Relaxed structures: Zn0.0625Cd0.9375Te/MgTe on CdTe(001)

Each layer is strained to the substrate's lattice, and an alloy is one quasirandom cell.

A superlattice of the two layers (Cd22Mg24Te48Zn2), relaxed in r2SCAN:
96
Lattice="9.232 0 0 0 9.232 0 0 0 38.4566" pbc="T T T"
Cd 0 4.616 0.729
Cd 4.616 4.616 0.743
Zn 0 0 0.764
Cd 4.616 0 0.752
Te 2.205 0 2.279
Te 7.027 0 2.279
Te 2.306 4.616 2.368
Te 6.926 4.616 2.368
Cd 2.291 2.283 3.967
Cd 6.94 2.283 3.967
Cd 2.291 6.95 3.967
Cd 6.94 6.95 3.967
Te 0 2.309 5.626
Te 4.616 2.302 5.596
Te 0 6.923 5.626
Te 4.616 6.931 5.596
Cd 4.616 0 7.244
Cd 0 0 7.255
Cd 0 4.616 7.264
Cd 4.616 4.616 7.254
Te 2.309 0 8.883
Te 6.923 0 8.883
Te 2.301 4.616 8.913
Te 6.931 4.616 8.913
Cd 2.28 2.292 10.542
Cd 6.952 2.292 10.543
Cd 2.28 6.941 10.542
Cd 6.952 6.941 10.543
Te 4.616 2.308 12.139
Te 4.616 6.924 12.139
Te 0 2.202 12.232
Te 0 7.03 12.232
Zn 0 0 13.758
Cd 4.616 0 13.774
Cd 0 4.616 13.751
Cd 4.616 4.616 13.767
Te 2.198 0 15.287
Te 7.034 0 15.286
Te 2.304 4.616 15.39
Te 6.928 4.616 15.39
Cd 2.285 2.276 16.982
Cd 6.947 2.276 16.982
Cd 2.285 6.956 16.982
Cd 6.947 6.956 16.982
Te 4.616 2.286 18.607
Te 4.616 6.946 18.607
Te 0 2.301 18.66
Te 0 6.931 18.66
Mg 0 0 20.23
Mg 4.616 0 20.206
Mg 0 4.616 20.216
Mg 4.616 4.616 20.166
Te 2.315 0 21.797
Te 6.917 0 21.797
Te 2.322 4.616 21.778
Te 6.91 4.616 21.778
Mg 2.312 2.312 23.372
Mg 6.92 2.312 23.372
Mg 2.312 6.919 23.372
Mg 6.92 6.919 23.372
Te 0 2.309 24.952
Te 4.616 2.309 24.959
Te 0 6.922 24.952
Te 4.616 6.923 24.959
Mg 0 0 26.539
Mg 4.616 0 26.542
Mg 0 4.616 26.539
Mg 4.616 4.616 26.541
Te 2.309 0 28.126
Te 6.923 0 28.126
Te 2.308 4.616 28.122
Te 6.924 4.616 28.122
Mg 2.312 2.311 29.709
Mg 6.92 2.311 29.709
Mg 2.312 6.921 29.709
Mg 6.92 6.921 29.709
Te 0 2.313 31.284
Te 4.616 2.32 31.301
Te 0 6.919 31.284
Te 4.616 6.912 31.301
Mg 0 0 32.855
Mg 4.616 0 32.867
Mg 0 4.616 32.874
Mg 4.616 4.616 32.912
Te 2.303 0 34.437
Te 6.929 0 34.437
Te 2.287 4.616 34.485
Te 6.945 4.616 34.485
Mg 2.279 2.286 36.044
Mg 6.953 2.286 36.044
Mg 2.279 6.945 36.044
Mg 6.953 6.945 36.044
Te 4.616 2.306 37.562
Te 4.616 6.926 37.562
Te 0 2.193 37.671
Te 0 7.039 37.671
